Relaxed structures from a DFT study of these cases:
- (cyclopentadienyl)tris(dimethylamido)hafnium adsorbed on a full inhibitor layer of diethyl sulfide (bound by Et2S → C2H5S* + C2H5*; 2.5 per nm²) on bare Ru(0001)
- the reaction HfCp(NMe2)3 → C11H22HfN3* + H* (by C-H scission; HfCp(NMe2)3 = (cyclopentadienyl)tris(dimethylamido)hafnium) at a full inhibitor layer of diethyl sulfide (bound by Et2S → C2H5S* + C2H5*; 2.5 per nm²) on bare Ru(0001)
- the reaction HfCp(NMe2)3 → Hf(C5H5)(NMe2)2* + NMe2* (HfCp(NMe2)3 = (cyclopentadienyl)tris(dimethylamido)hafnium) at a full inhibitor layer of diethyl sulfide (bound by Et2S → C2H5S* + C2H5*; 2.5 per nm²) on bare Ru(0001)
- the reaction [C2H5S]* + HfCp(NMe2)3 → NMe2* + [C2H5S]Hf(C5H5)(NMe2)2 (HfCp(NMe2)3 = (cyclopentadienyl)tris(dimethylamido)hafnium) at a full inhibitor layer of diethyl sulfide (bound by Et2S → C2H5S* + C2H5*; 2.5 per nm²) on bare Ru(0001)
- (cyclopentadienyl)tris(dimethylamido)hafnium adsorbed on a full inhibitor layer of diethyl sulfide (bound by Et2S → C2H5S* + C2H5*; 2.5 per nm²), less one molecule per cell, on bare Ru(0001)
- the reaction HfCp(NMe2)3 → C11H22HfN3* + H* (by C-H scission; HfCp(NMe2)3 = (cyclopentadienyl)tris(dimethylamido)hafnium) at a full inhibitor layer of diethyl sulfide (bound by Et2S → C2H5S* + C2H5*; 2.5 per nm²), less one molecule per cell, on bare Ru(0001)

They can include metastable forms and reference structures, such as a clean host or a free molecule. Learned potentials proposed many of the starting structures, and made any amorphous part.

A slab (C12H30Ru100S3), relaxed in r2SCAN+rVV10 with the first 50 atoms held:
145
Lattice="13.485 0 0 -6.7425 11.6784 0 0 0 25" pbc="T T F"
Ru 0 1.557 6
Ru 2.697 1.557 6
Ru 5.394 1.557 6
Ru 8.091 1.557 6
Ru 10.788 1.557 6
Ru -1.349 3.893 6
Ru 1.348 3.893 6
Ru 4.045 3.893 6
Ru 6.742 3.893 6
Ru 9.439 3.893 6
Ru -2.697 6.229 6
Ru 0 6.229 6
Ru 2.697 6.229 6
Ru 5.394 6.229 6
Ru 8.091 6.229 6
Ru -4.046 8.564 6
Ru -1.349 8.564 6
Ru 1.348 8.564 6
Ru 4.045 8.564 6
Ru 6.742 8.564 6
Ru -5.394 10.9 6
Ru -2.697 10.9 6
Ru 0 10.9 6
Ru 2.697 10.9 6
Ru 5.394 10.9 6
Ru 1.348 0.779 8.126
Ru 4.045 0.779 8.126
Ru 6.742 0.779 8.126
Ru 9.439 0.779 8.126
Ru 12.136 0.779 8.126
Ru 0 3.114 8.126
Ru 2.697 3.114 8.126
Ru 5.394 3.114 8.126
Ru 8.091 3.114 8.126
Ru 10.788 3.114 8.126
Ru -1.349 5.45 8.126
Ru 1.348 5.45 8.126
Ru 4.045 5.45 8.126
Ru 6.742 5.45 8.126
Ru 9.439 5.45 8.126
Ru -2.697 7.786 8.126
Ru 0 7.786 8.126
Ru 2.697 7.786 8.126
Ru 5.394 7.786 8.126
Ru 8.091 7.786 8.126
Ru -4.046 10.121 8.126
Ru -1.349 10.121 8.126
Ru 1.348 10.121 8.126
Ru 4.045 10.121 8.126
Ru 6.742 10.121 8.126
Ru -0.002 1.56 10.233
Ru 5.403 1.576 10.239
Ru 4.065 3.885 10.234
Ru 8.09 6.231 10.246
Ru -4.04 8.567 10.233
Ru -1.349 8.556 10.238
Ru 4.048 8.569 10.226
Ru -2.694 10.889 10.245
Ru 2.695 10.901 10.223
Ru 10.784 1.55 10.252
Ru 2.694 1.558 10.274
Ru 8.103 1.557 10.256
Ru -1.345 3.902 10.269
Ru 1.348 3.896 10.262
Ru 6.739 3.888 10.256
Ru 9.434 3.903 10.251
Ru -2.696 6.23 10.256
Ru 0 6.23 10.251
Ru 2.692 6.235 10.257
Ru 5.397 6.235 10.255
Ru 1.343 8.565 10.257
Ru 6.743 8.555 10.267
Ru -5.382 10.91 10.262
Ru 0.001 10.898 10.255
Ru 5.376 10.907 10.256
Ru 4.047 0.749 12.297
Ru 1.373 0.773 12.343
Ru 6.729 0.765 12.305
Ru 12.119 0.759 12.336
Ru 2.733 3.139 12.31
Ru 8.081 3.118 12.318
Ru 10.759 3.145 12.301
Ru 0.004 3.172 12.346
Ru 5.358 3.165 12.349
Ru 4.051 5.42 12.303
Ru 9.436 5.448 12.29
Ru -1.33 5.471 12.311
Ru 1.302 5.481 12.299
Ru 6.779 5.479 12.291
Ru -2.648 7.768 12.346
Ru 0.004 7.79 12.304
Ru 2.642 7.765 12.339
Ru -4.049 10.149 12.334
Ru 1.341 10.135 12.282
Ru 6.739 10.129 12.27
Ru -1.294 10.192 12.329
Ru 4.029 10.181 12.334
Ru 9.441 0.848 12.352
Ru 5.424 7.768 12.351
Ru 8.06 7.755 12.353
S -0.013 1.578 14.003
S -4.054 8.575 13.997
S 4.012 8.59 13.973
C 9.437 2.185 14.071
C 4.224 3.849 14.063
C -1.212 11.507 14.077
H 6.325 0.653 14.198
H 8.541 2.875 14.247
H 10.31 2.909 14.223
H 3.181 3.403 14.22
H 4.014 4.976 14.192
H 4.576 0.401 14.29
H 0.052 10.176 15.224
H 8.606 0.604 15.314
H 10.367 0.635 15.272
C 9.475 1.265 15.301
C 4.997 3.49 15.34
H 5.964 3.996 15.344
H -1.642 9.731 15.272
C -0.96 10.582 15.277
H 5.186 2.416 15.393
H -5.472 10.521 15.608
H 5.476 10.395 15.701
C 0.037 1.733 15.841
C -4.239 8.769 15.833
C 4.093 8.754 15.806
H 2.189 1.824 15.945
H 1.394 3.405 15.876
H 6.24 8.812 15.851
H -3.774 10.875 15.886
H -0.849 2.314 16.105
H 8.467 8.061 16.121
H 3.215 9.34 16.086
H -0.069 0.719 16.232
H 9.483 1.845 16.233
H 4.446 3.784 16.242
H 3.996 7.742 16.204
C 5.396 9.418 16.187
C -4.589 10.204 16.164
H -1.074 11.117 16.23
C 1.323 2.396 16.286
H -3.291 8.449 16.267
H -4.784 10.311 17.236
H 5.464 9.554 17.269
H 1.356 2.457 17.377

A slab (C23H53HfN3Ru100S3), relaxed in r2SCAN+rVV10 with the first 50 atoms held:
183
Lattice="13.485 0 0 -6.7425 11.6784 0 0 0 27.5" pbc="T T F"
Ru 0 1.557 6
Ru 2.697 1.557 6
Ru 5.394 1.557 6
Ru 8.091 1.557 6
Ru 10.788 1.557 6
Ru -1.349 3.893 6
Ru 1.348 3.893 6
Ru 4.045 3.893 6
Ru 6.742 3.893 6
Ru 9.439 3.893 6
Ru -2.697 6.229 6
Ru 0 6.229 6
Ru 2.697 6.229 6
Ru 5.394 6.229 6
Ru 8.091 6.229 6
Ru -4.046 8.564 6
Ru -1.349 8.564 6
Ru 1.348 8.564 6
Ru 4.045 8.564 6
Ru 6.742 8.564 6
Ru -5.394 10.9 6
Ru -2.697 10.9 6
Ru 0 10.9 6
Ru 2.697 10.9 6
Ru 5.394 10.9 6
Ru 1.348 0.779 8.126
Ru 4.045 0.779 8.126
Ru 6.742 0.779 8.126
Ru 9.439 0.779 8.126
Ru 12.136 0.779 8.126
Ru 0 3.114 8.126
Ru 2.697 3.114 8.126
Ru 5.394 3.114 8.126
Ru 8.091 3.114 8.126
Ru 10.788 3.114 8.126
Ru -1.349 5.45 8.126
Ru 1.348 5.45 8.126
Ru 4.045 5.45 8.126
Ru 6.742 5.45 8.126
Ru 9.439 5.45 8.126
Ru -2.697 7.786 8.126
Ru 0 7.786 8.126
Ru 2.697 7.786 8.126
Ru 5.394 7.786 8.126
Ru 8.091 7.786 8.126
Ru -4.046 10.121 8.126
Ru -1.349 10.121 8.126
Ru 1.348 10.121 8.126
Ru 4.045 10.121 8.126
Ru 6.742 10.121 8.126
Ru 0.005 1.553 10.226
Ru 2.699 1.56 10.246
Ru 5.396 1.571 10.223
Ru 10.788 1.563 10.249
Ru 4.063 3.885 10.248
Ru 5.392 6.228 10.242
Ru -4.043 8.564 10.233
Ru -1.346 8.555 10.246
Ru 4.046 8.561 10.232
Ru -5.38 10.901 10.243
Ru -2.691 10.889 10.242
Ru -0.003 10.896 10.242
Ru 5.386 10.913 10.249
Ru 8.102 1.565 10.251
Ru -1.355 3.901 10.253
Ru 1.348 3.903 10.256
Ru 6.737 3.875 10.255
Ru 9.437 3.892 10.255
Ru -2.699 6.223 10.253
Ru -0.007 6.226 10.256
Ru 2.693 6.231 10.267
Ru 8.094 6.231 10.253
Ru 6.742 8.549 10.256
Ru 1.339 8.572 10.285
Ru 2.698 10.925 10.252
Ru 1.366 0.763 12.314
Ru 4.04 0.777 12.289
Ru 6.718 0.806 12.277
Ru 12.115 0.761 12.325
Ru 0.004 3.107 12.299
Ru 2.705 3.108 12.266
Ru 8.107 3.13 12.292
Ru 10.741 3.138 12.305
Ru 4.049 5.395 12.304
Ru 9.408 5.397 12.31
Ru 1.345 5.45 12.332
Ru 6.79 5.453 12.282
Ru -0.001 7.801 12.346
Ru 2.686 7.78 12.311
Ru 5.427 7.762 12.332
Ru 8.058 7.768 12.342
Ru 4.061 10.126 12.294
Ru 6.744 10.122 12.258
Ru -4.05 10.157 12.321
Ru -1.314 10.213 12.319
Ru 1.355 10.154 12.306
Ru 9.408 0.765 12.366
Ru 5.379 3.189 12.358
Ru -1.309 5.431 12.424
Ru -2.707 7.82 12.353
H -2.67 6.178 13.318
S 0.053 1.527 14.016
S -4.116 8.626 14.019
S 4.053 8.573 13.992
C -1.329 11.589 14.01
H 6.212 0.724 14.134
C -0.167 6.011 14.065
H 4.462 0.534 14.182
C 4.871 4.188 14.221
H 4.125 5.064 14.223
C 9.097 0.108 14.399
H 10.53 3.474 14.499
H 1.796 10.818 14.474
H 6.641 5.431 14.618
H 4.278 3.42 14.736
H 1.16 4.267 14.656
C 0.97 5.332 14.703
C -0.166 7.344 14.69
H -1.001 8.037 14.653
H 3.38 11.518 14.678
H -1.311 3.422 15.138
C 6.041 4.634 15.094
H 8.825 2.121 15.192
H 6.721 3.803 15.291
H -1.928 9.944 15.288
H -0.197 10.278 15.293
C -1.185 10.742 15.272
H 2.585 1.048 15.403
H 7.436 1.094 15.446
C 8.525 1.096 15.417
C 11.128 3.515 15.448
H 8.968 5.156 15.437
C 1.616 6.229 15.61
C 0.933 7.437 15.607
H 5.621 10.416 15.571
C 0.51 1.465 15.812
H 2.248 2.747 15.759
C 4.194 8.83 15.812
H 6.339 8.82 15.787
C -4.272 8.514 15.867
C 1.985 1.719 16.021
H 10.855 2.62 16.027
H 8.399 7.806 16.026
H -5.39 10.35 15.952
H 0.207 0.473 16.15
H 5.703 5.047 16.056
H 3.349 9.464 16.088
C 5.527 9.472 16.115
N -2.583 4.743 16.155
H 2.49 5.984 16.197
H -3.344 8.065 16.231
H 1.182 8.304 16.201
H -1.302 11.336 16.189
H -0.102 2.212 16.314
H 4.081 7.847 16.275
H 8.872 0.862 16.434
C 9.502 4.993 16.388
H -3.697 10.531 16.395
Hf -0.812 5.668 16.472
C -4.559 9.871 16.471
H 9.021 4.138 16.888
H 9.371 5.875 17.016
H -0.702 8.99 17.019
H 2.243 1.564 17.073
H 5.636 9.667 17.186
H -4.821 9.767 17.528
N -1.438 7.158 17.724
N -0.01 4.363 17.857
C -1.194 8.57 17.89
H -1.666 3.071 18.016
H -2.133 9.125 18.043
H 1.73 5.512 18.185
C -0.729 3.298 18.526
H 1.931 3.778 18.495
H -0.133 2.371 18.575
C 1.227 4.623 18.568
H -2.347 5.577 18.8
H -0.563 8.769 18.771
C -2.132 6.643 18.897
H -3.092 7.162 19.043
H -0.969 3.568 19.567
H 1.04 4.793 19.639
H -1.538 6.786 19.812

A slab (C23H53HfN3Ru100S3), relaxed in r2SCAN+rVV10 with the first 50 atoms held:
183
Lattice="13.485 0 0 -6.7425 11.6784 0 0 0 27.5" pbc="T T F"
Ru 0 1.557 6
Ru 2.697 1.557 6
Ru 5.394 1.557 6
Ru 8.091 1.557 6
Ru 10.788 1.557 6
Ru -1.349 3.893 6
Ru 1.348 3.893 6
Ru 4.045 3.893 6
Ru 6.742 3.893 6
Ru 9.439 3.893 6
Ru -2.697 6.229 6
Ru 0 6.229 6
Ru 2.697 6.229 6
Ru 5.394 6.229 6
Ru 8.091 6.229 6
Ru -4.046 8.564 6
Ru -1.349 8.564 6
Ru 1.348 8.564 6
Ru 4.045 8.564 6
Ru 6.742 8.564 6
Ru -5.394 10.9 6
Ru -2.697 10.9 6
Ru 0 10.9 6
Ru 2.697 10.9 6
Ru 5.394 10.9 6
Ru 1.348 0.779 8.126
Ru 4.045 0.779 8.126
Ru 6.742 0.779 8.126
Ru 9.439 0.779 8.126
Ru 12.136 0.779 8.126
Ru 0 3.114 8.126
Ru 2.697 3.114 8.126
Ru 5.394 3.114 8.126
Ru 8.091 3.114 8.126
Ru 10.788 3.114 8.126
Ru -1.349 5.45 8.126
Ru 1.348 5.45 8.126
Ru 4.045 5.45 8.126
Ru 6.742 5.45 8.126
Ru 9.439 5.45 8.126
Ru -2.697 7.786 8.126
Ru 0 7.786 8.126
Ru 2.697 7.786 8.126
Ru 5.394 7.786 8.126
Ru 8.091 7.786 8.126
Ru -4.046 10.121 8.126
Ru -1.349 10.121 8.126
Ru 1.348 10.121 8.126
Ru 4.045 10.121 8.126
Ru 6.742 10.121 8.126
Ru 0.003 1.557 10.233
Ru 5.4 1.576 10.231
Ru 4.067 3.885 10.232
Ru -0.011 6.224 10.245
Ru 5.403 6.23 10.245
Ru 8.085 6.228 10.232
Ru -4.043 8.57 10.233
Ru -1.344 8.561 10.243
Ru 4.048 8.568 10.229
Ru -2.696 10.888 10.25
Ru 2.691 10.902 10.216
Ru 10.78 1.547 10.254
Ru 2.694 1.562 10.261
Ru 8.101 1.554 10.254
Ru -1.356 3.906 10.277
Ru 1.35 3.905 10.268
Ru 6.742 3.888 10.256
Ru 9.434 3.904 10.253
Ru -2.696 6.221 10.258
Ru 2.697 6.237 10.264
Ru 1.344 8.569 10.265
Ru 6.739 8.559 10.25
Ru -5.378 10.906 10.258
Ru 0.005 10.894 10.25
Ru 5.38 10.91 10.254
Ru 1.362 0.775 12.329
Ru 4.046 0.756 12.287
Ru 6.724 0.767 12.294
Ru 9.423 0.833 12.344
Ru 12.128 0.763 12.33
Ru 0.011 3.121 12.31
Ru 2.742 3.129 12.301
Ru 8.079 3.098 12.322
Ru 10.763 3.125 12.299
Ru 5.363 3.167 12.337
Ru 4.067 5.417 12.294
Ru 9.415 5.442 12.303
Ru 1.339 5.475 12.316
Ru 6.782 5.476 12.285
Ru -2.699 7.799 12.305
Ru -0.007 7.817 12.337
Ru 2.698 7.799 12.308
Ru 5.438 7.768 12.332
Ru 8.073 7.761 12.32
Ru -4.059 10.143 12.341
Ru 6.742 10.126 12.264
Ru -1.31 10.206 12.325
Ru 1.342 10.151 12.285
Ru 4.036 10.18 12.319
Ru -1.327 5.465 12.461
H -2.716 4.737 13.387
S 0.011 1.567 14.022
S -4.086 8.516 14.032
S 4.108 8.625 13.99
C -1.342 11.574 14.036
C 9.291 1.997 14.146
C 4.276 3.854 14.091
C -0.178 6.107 14.089
H 4.471 0.565 14.171
H 6.249 0.66 14.177
H 4.046 4.97 14.213
H 8.46 2.778 14.256
H 3.263 3.374 14.287
H 10.208 2.595 14.353
C 1.065 5.522 14.619
H 1.275 4.459 14.653
C -0.19 7.463 14.661
H -1.058 8.113 14.675
H 8.223 0.414 15.211
H 6.108 4.032 15.237
C 9.114 1.036 15.33
C 5.15 3.513 15.309
H 7.031 7.404 15.293
C -1.304 10.756 15.328
H 9.971 0.361 15.39
H 5.36 2.442 15.354
C 1.769 6.518 15.388
C 1.016 7.682 15.407
H 6.465 9.592 15.403
H -2.139 10.051 15.358
H -0.374 10.188 15.387
H -1.954 3.947 15.467
H 8.209 6.125 15.517
H 5.251 10.857 15.498
H 2.429 1.12 15.741
H -5.286 11.336 15.678
H 9.84 4.328 15.776
C -4.474 8.105 15.81
C 4.467 8.879 15.788
C 0.303 1.476 15.851
H 2.727 6.38 15.869
C 7.886 7.095 15.899
H 1.278 8.603 15.91
C 5.565 9.909 15.937
C 1.533 0.642 16.146
H 0.392 2.511 16.188
H -3.545 7.717 16.234
H 4.749 7.901 16.184
H 3.53 9.201 16.248
H -1.369 11.395 16.218
H -0.607 1.05 16.277
H 9.032 1.581 16.279
H 4.671 3.801 16.254
C 10.813 4.171 16.267
H -4.722 9.058 16.283
H 2.531 4.33 16.516
Hf -0.341 5.958 16.696
H 10.727 3.275 16.905
H 7.566 6.978 16.94
N -2.247 5.323 17.032
H 5.817 10.061 16.992
H 1.659 0.517 17.226
H -1.64 8.534 17.211
C 2.111 4.046 17.479
H 2.202 2.954 17.568
N 0.732 4.469 17.604
H 9.308 5.767 17.776
H -0.256 9.427 17.856
C -0.932 8.577 18.046
C -3.149 5.6 18.125
N -0.216 7.33 18.19
H 2.747 4.479 18.268
H 0.139 2.725 18.649
H -2.82 6.479 18.681
C 0.131 3.82 18.76
H 10.291 4.752 18.83
H -0.902 4.142 18.899
H 1.518 8.191 19.042
H -1.512 8.817 18.95
C 0.769 7.406 19.243
H 1.295 6.456 19.344
H 0.684 4.053 19.682
H 0.305 7.648 20.21

A slab (C12H30Ru100S3), relaxed in r2SCAN+rVV10 with the first 50 atoms held:
145
Lattice="13.485 0 0 -6.7425 11.6784 0 0 0 25" pbc="T T F"
Ru 0 1.557 6
Ru 2.697 1.557 6
Ru 5.394 1.557 6
Ru 8.091 1.557 6
Ru 10.788 1.557 6
Ru -1.349 3.893 6
Ru 1.348 3.893 6
Ru 4.045 3.893 6
Ru 6.742 3.893 6
Ru 9.439 3.893 6
Ru -2.697 6.229 6
Ru 0 6.229 6
Ru 2.697 6.229 6
Ru 5.394 6.229 6
Ru 8.091 6.229 6
Ru -4.046 8.564 6
Ru -1.349 8.564 6
Ru 1.348 8.564 6
Ru 4.045 8.564 6
Ru 6.742 8.564 6
Ru -5.394 10.9 6
Ru -2.697 10.9 6
Ru 0 10.9 6
Ru 2.697 10.9 6
Ru 5.394 10.9 6
Ru 1.348 0.779 8.126
Ru 4.045 0.779 8.126
Ru 6.742 0.779 8.126
Ru 9.439 0.779 8.126
Ru 12.136 0.779 8.126
Ru 0 3.114 8.126
Ru 2.697 3.114 8.126
Ru 5.394 3.114 8.126
Ru 8.091 3.114 8.126
Ru 10.788 3.114 8.126
Ru -1.349 5.45 8.126
Ru 1.348 5.45 8.126
Ru 4.045 5.45 8.126
Ru 6.742 5.45 8.126
Ru 9.439 5.45 8.126
Ru -2.697 7.786 8.126
Ru 0 7.786 8.126
Ru 2.697 7.786 8.126
Ru 5.394 7.786 8.126
Ru 8.091 7.786 8.126
Ru -4.046 10.121 8.126
Ru -1.349 10.121 8.126
Ru 1.348 10.121 8.126
Ru 4.045 10.121 8.126
Ru 6.742 10.121 8.126
Ru -0.001 1.56 10.232
Ru 5.403 1.576 10.237
Ru 4.063 3.885 10.234
Ru 8.089 6.231 10.246
Ru -4.039 8.567 10.235
Ru -1.343 8.558 10.23
Ru 4.046 8.568 10.227
Ru 2.693 10.902 10.222
Ru 10.785 1.55 10.255
Ru 2.696 1.561 10.266
Ru 8.104 1.556 10.258
Ru -1.346 3.902 10.269
Ru 1.347 3.897 10.267
Ru 6.74 3.887 10.256
Ru 9.434 3.902 10.252
Ru -2.694 6.23 10.254
Ru -0.001 6.231 10.251
Ru 2.692 6.237 10.26
Ru 5.399 6.234 10.251
Ru 1.344 8.565 10.261
Ru 6.739 8.557 10.256
Ru -5.379 10.904 10.263
Ru -2.697 10.883 10.255
Ru -0.001 10.897 10.258
Ru 5.379 10.909 10.259
Ru 1.369 0.775 12.327
Ru 4.052 0.753 12.296
Ru 6.731 0.766 12.306
Ru 12.125 0.758 12.338
Ru 2.732 3.137 12.313
Ru 8.08 3.116 12.319
Ru 10.759 3.144 12.303
Ru 0.004 3.175 12.348
Ru 5.357 3.168 12.349
Ru 4.05 5.421 12.302
Ru -1.33 5.47 12.31
Ru 1.302 5.485 12.299
Ru 6.773 5.476 12.289
Ru 9.436 5.452 12.29
Ru -2.651 7.767 12.337
Ru -0.004 7.795 12.305
Ru 2.646 7.767 12.345
Ru 5.429 7.767 12.345
Ru 8.061 7.754 12.341
Ru -4.055 10.144 12.344
Ru 1.339 10.135 12.285
Ru 6.741 10.126 12.268
Ru -1.298 10.192 12.336
Ru 4.031 10.179 12.33
Ru 9.44 0.847 12.353
S 0.022 1.569 14.007
S -4.042 8.487 14.017
S 4.044 8.598 13.978
C 9.442 2.187 14.071
C 4.22 3.852 14.069
C -1.285 11.538 14.054
H 4.523 0.5 14.217
H 6.297 0.636 14.194
H 8.544 2.877 14.247
H 10.316 2.911 14.224
H 3.177 3.406 14.237
H 4.007 4.977 14.197
H 8.615 0.604 15.316
H 10.375 0.632 15.262
C 9.485 1.264 15.299
C 5.011 3.494 15.336
H 5.975 4.005 15.33
H 9.836 5.85 15.272
H -2.006 9.949 15.339
H -0.252 10.098 15.307
C -1.185 10.664 15.311
H 5.207 2.421 15.384
H 8.116 6.226 15.421
H 5.595 10.513 15.532
H 6.453 8.974 15.578
H 2.411 0.95 15.682
H -5.419 11.249 15.739
C 0.328 1.486 15.836
C 9.103 6.427 15.844
C -4.059 7.903 15.778
C 4.319 8.799 15.789
C 5.622 9.533 16.017
C 1.495 0.571 16.141
H 0.508 2.518 16.141
H 9.5 1.842 16.231
H 4.468 3.782 16.244
H 4.319 7.791 16.207
H -3.066 8.128 16.17
H 3.451 9.347 16.161
H -1.224 11.271 16.225
H -0.608 1.142 16.28
H -4.798 8.521 16.292
H 9.125 6.083 16.882
H 5.808 9.67 17.086
H 1.645 0.498 17.222
